Relaxed structures: P63/mmc MoSe2(0001) on F-43m BeS(111)B

4 cells of MoSe2(0001) on 4 of BeS(111)B, with [1-210] along [10-1]; the film is strained by +3.9% and +3.9% in the plane and −2.1% along its normal. The learned potential PET-MAD placed the film on the substrate, for up to three pairs of terminations. DFT then relaxed up to 6 Å on each side of the interface, with the rest of the substrate held and the rest of the film rigid, and the same atoms of each slab alone.

The interface (32 Be, 16 Mo, 32 S and 32 Se atoms), relaxed in r2SCAN+rVV10:
112
Lattice="6.8798 0 0 -3.4399 5.9581 0 0 0 60.48" pbc="T T F"
Be 1.721 1.104 7.541
Be 0.097 3.919 7.54
Be 3.347 3.92 7.541
S -0.061 1.952 7.626
S 3.503 1.951 7.626
S -1.717 4.966 7.646
S 1.722 5.04 7.626
Be -0.001 1.982 9.728
Be 3.446 1.982 9.728
Be 1.723 4.965 9.728
Be -1.718 4.963 9.817
S -0.001 0.001 10.462
S 3.446 0 10.461
S 1.723 2.977 10.467
S 5.162 2.973 10.462
Be 0 0 12.561
Be 3.44 0 12.561
Be -1.72 2.979 12.561
Be 1.72 2.979 12.561
S 1.72 0.993 13.263
S 5.16 0.993 13.263
S 0 3.972 13.263
S 3.44 3.972 13.263
Be 1.72 0.993 15.369
Be 5.16 0.993 15.369
Be 0 3.972 15.369
Be 3.44 3.972 15.369
S 0 1.986 16.071
S 3.44 1.986 16.071
S -1.72 4.965 16.071
S 1.72 4.965 16.071
Be 0 1.986 18.178
Be 3.44 1.986 18.178
Be -1.72 4.965 18.178
Be 1.72 4.965 18.178
S 0 0 18.88
S 3.44 0 18.88
S -1.72 2.979 18.88
S 1.72 2.979 18.88
Be 0 0 20.987
Be 3.44 0 20.987
Be -1.72 2.979 20.987
Be 1.72 2.979 20.987
S 1.72 0.993 21.689
S 5.16 0.993 21.689
S 0 3.972 21.689
S 3.44 3.972 21.689
Be 1.718 0.996 23.793
Be 5.161 0.996 23.793
Be 0 3.972 23.793
Be 3.439 3.974 23.783
S 3.439 1.987 24.464
S -1.719 4.968 24.463
S 1.718 4.968 24.464
S 0 1.988 24.568
Be 3.439 1.903 26.545
Be -1.645 5.013 26.545
Be 1.644 5.013 26.545
Be 0 1.99 26.698
S 3.439 0.005 27.338
S 1.776 3.016 27.343
S 5.104 3.016 27.342
S 3.44 5.899 27.342
Be 3.441 3.978 28.14
Se 1.724 1.008 30.397
Se 5.167 1.008 30.397
Se 0.005 3.984 30.397
Se 3.445 3.986 30.437
Mo 0.006 2 32.027
Mo 3.445 1.977 32.013
Mo -1.694 4.991 32.013
Mo 1.705 4.991 32.013
Se 1.729 1.005 33.64
Se 5.162 1.005 33.64
Se 0.006 3.991 33.64
Se 3.445 3.987 33.611
Se 0.01 2.006 36.829
Se 3.45 2.006 36.829
Se -1.71 4.986 36.829
Se 1.73 4.986 36.829
Mo 1.73 1.014 38.449
Mo 5.17 1.014 38.449
Mo 0.01 3.993 38.449
Mo 3.45 3.993 38.449
Se 0.01 2.006 40.069
Se 3.45 2.006 40.069
Se -1.71 4.985 40.069
Se 1.73 4.985 40.069
Se 1.732 1.015 43.257
Se 5.172 1.015 43.257
Se 0.012 3.994 43.257
Se 3.452 3.994 43.257
Mo 0.012 2.008 44.877
Mo 3.452 2.008 44.877
Mo -1.708 4.987 44.877
Mo 1.732 4.987 44.877
Se 1.732 1.014 46.497
Se 5.172 1.014 46.497
Se 0.012 3.993 46.497
Se 3.452 3.993 46.497
Se 0.014 2.008 49.718
Se 3.454 2.008 49.718
Se -1.706 4.987 49.718
Se 1.734 4.987 49.718
Mo 1.733 1.017 51.328
Mo 5.173 1.017 51.328
Mo 0.013 3.996 51.328
Mo 3.453 3.996 51.328
Se 0.014 2.011 52.943
Se 3.453 2.011 52.943
Se -1.706 4.99 52.943
Se 1.734 4.99 52.943

The strained slab of P63/mmc MoSe2(0001) alone (16 Mo and 32 Se atoms), relaxed in r2SCAN+rVV10:
48
Lattice="6.8798 0 0 -3.4399 5.9581 0 0 0 35.84" pbc="T T F"
Se 1.743 1.027 6.644
Se 5.183 1.027 6.644
Se 0.023 4.006 6.644
Se 3.463 4.006 6.644
Mo 0.023 2.02 8.258
Mo 3.463 2.02 8.258
Mo -1.697 4.999 8.258
Mo 1.743 4.999 8.258
Se 1.743 1.027 9.874
Se 5.183 1.027 9.874
Se 0.023 4.006 9.874
Se 3.463 4.006 9.874
Se 0.021 2.023 13.083
Se 3.461 2.023 13.083
Se -1.699 5.002 13.083
Se 1.741 5.002 13.083
Mo 1.741 1.03 14.703
Mo 5.181 1.03 14.703
Mo 0.021 4.009 14.703
Mo 3.461 4.009 14.703
Se 0.021 2.022 16.323
Se 3.461 2.022 16.323
Se -1.699 5.001 16.323
Se 1.741 5.001 16.323
Se 1.743 1.031 19.512
Se 5.183 1.031 19.512
Se 0.023 4.01 19.512
Se 3.463 4.01 19.512
Mo 0.023 2.024 21.132
Mo 3.463 2.024 21.132
Mo -1.697 5.003 21.132
Mo 1.743 5.003 21.132
Se 1.743 1.03 22.752
Se 5.183 1.03 22.752
Se 0.024 4.009 22.752
Se 3.463 4.009 22.752
Se 0.025 2.025 25.973
Se 3.465 2.025 25.973
Se -1.695 5.004 25.973
Se 1.745 5.004 25.973
Mo 1.744 1.033 27.582
Mo 5.184 1.033 27.582
Mo 0.024 4.012 27.582
Mo 3.464 4.012 27.582
Se 0.025 2.027 29.197
Se 3.465 2.027 29.197
Se -1.695 5.007 29.197
Se 1.745 5.007 29.197

The interface (32 Be, 16 Mo, 32 S and 32 Se atoms), relaxed in r2SCAN+rVV10:
112
Lattice="6.8798 0 0 -3.4399 5.9581 0 0 0 61.44" pbc="T T F"
S 3.459 2.033 6.558
Be 3.447 1.997 8.432
Be 0.004 2.036 9.159
Be -1.67 4.938 9.16
Be 1.678 4.935 9.158
S 3.445 0.038 9.43
S 1.755 2.959 9.443
S 5.135 2.96 9.442
S -3.435 5.955 9.373
Be -1.714 2.978 11.592
Be 1.723 2.978 11.593
Be -3.437 5.956 11.611
Be 0.004 5.957 11.587
S 1.722 0.99 12.25
S 5.165 0.99 12.25
S 0.005 3.972 12.261
S 3.444 3.972 12.251
Be 1.72 0.993 14.376
Be 5.16 0.993 14.376
Be 0 3.972 14.376
Be 3.44 3.972 14.376
S 0 1.986 15.078
S 3.44 1.986 15.078
S -1.72 4.965 15.078
S 1.72 4.965 15.078
Be 0 1.986 17.185
Be 3.44 1.986 17.185
Be -1.72 4.965 17.185
Be 1.72 4.965 17.185
S 0 0 17.887
S 3.44 0 17.887
S -1.72 2.979 17.887
S 1.72 2.979 17.887
Be 0 0 19.993
Be 3.44 0 19.993
Be -1.72 2.979 19.993
Be 1.72 2.979 19.993
S 1.72 0.993 20.695
S 5.16 0.993 20.695
S 0 3.972 20.695
S 3.44 3.972 20.695
Be 1.72 0.993 22.802
Be 5.16 0.993 22.802
Be 0 3.972 22.802
Be 3.44 3.972 22.802
S 0 1.986 23.504
S 3.44 1.986 23.504
S -1.72 4.965 23.504
S 1.72 4.965 23.504
Be 0.003 1.963 25.617
Be 3.443 1.983 25.605
Be -1.734 4.972 25.616
Be 1.741 4.972 25.617
S -1.7 2.984 26.312
S 1.707 2.985 26.315
S 0.004 5.936 26.312
S -3.436 5.954 26.283
Be 3.448 0.425 28.345
Be 2.102 2.756 28.346
Be 4.794 2.755 28.345
Be -3.431 5.95 28.395
S 1.71 0.974 29.171
S 5.188 0.974 29.17
S 3.449 3.986 29.172
Se -1.62 2.91 32.39
Se 1.81 2.908 32.393
Se -3.346 5.885 32.388
Se 0.093 5.877 32.39
Mo 1.814 0.919 34.002
Mo 5.254 0.919 34
Mo 0.095 3.898 34.014
Mo 3.534 3.899 34.002
Se -1.628 2.903 35.617
Se 1.818 2.903 35.618
Se -3.346 5.884 35.614
Se 0.095 5.887 35.617
Se 0.108 1.9 38.795
Se 3.548 1.9 38.795
Se -1.612 4.879 38.795
Se 1.828 4.879 38.795
Mo 1.828 0.907 40.415
Mo 5.268 0.907 40.415
Mo 0.108 3.886 40.415
Mo 3.548 3.886 40.415
Se 0.108 1.899 42.035
Se 3.548 1.899 42.035
Se -1.612 4.878 42.035
Se 1.828 4.878 42.035
Se 1.83 0.908 45.223
Se 5.27 0.908 45.223
Se 0.11 3.887 45.223
Se 3.55 3.887 45.223
Mo 0.11 1.901 46.843
Mo 3.55 1.901 46.843
Mo -1.61 4.88 46.843
Mo 1.83 4.88 46.843
Se 1.831 0.907 48.464
Se 5.27 0.907 48.464
Se 0.111 3.886 48.464
Se 3.55 3.886 48.464
Se 0.112 1.901 51.685
Se 3.552 1.901 51.685
Se -1.608 4.88 51.685
Se 1.832 4.88 51.685
Mo 1.831 0.91 53.294
Mo 5.271 0.91 53.294
Mo 0.111 3.889 53.294
Mo 3.551 3.889 53.294
Se 0.112 1.904 54.909
Se 3.552 1.904 54.909
Se -1.608 4.883 54.909
Se 1.832 4.883 54.909
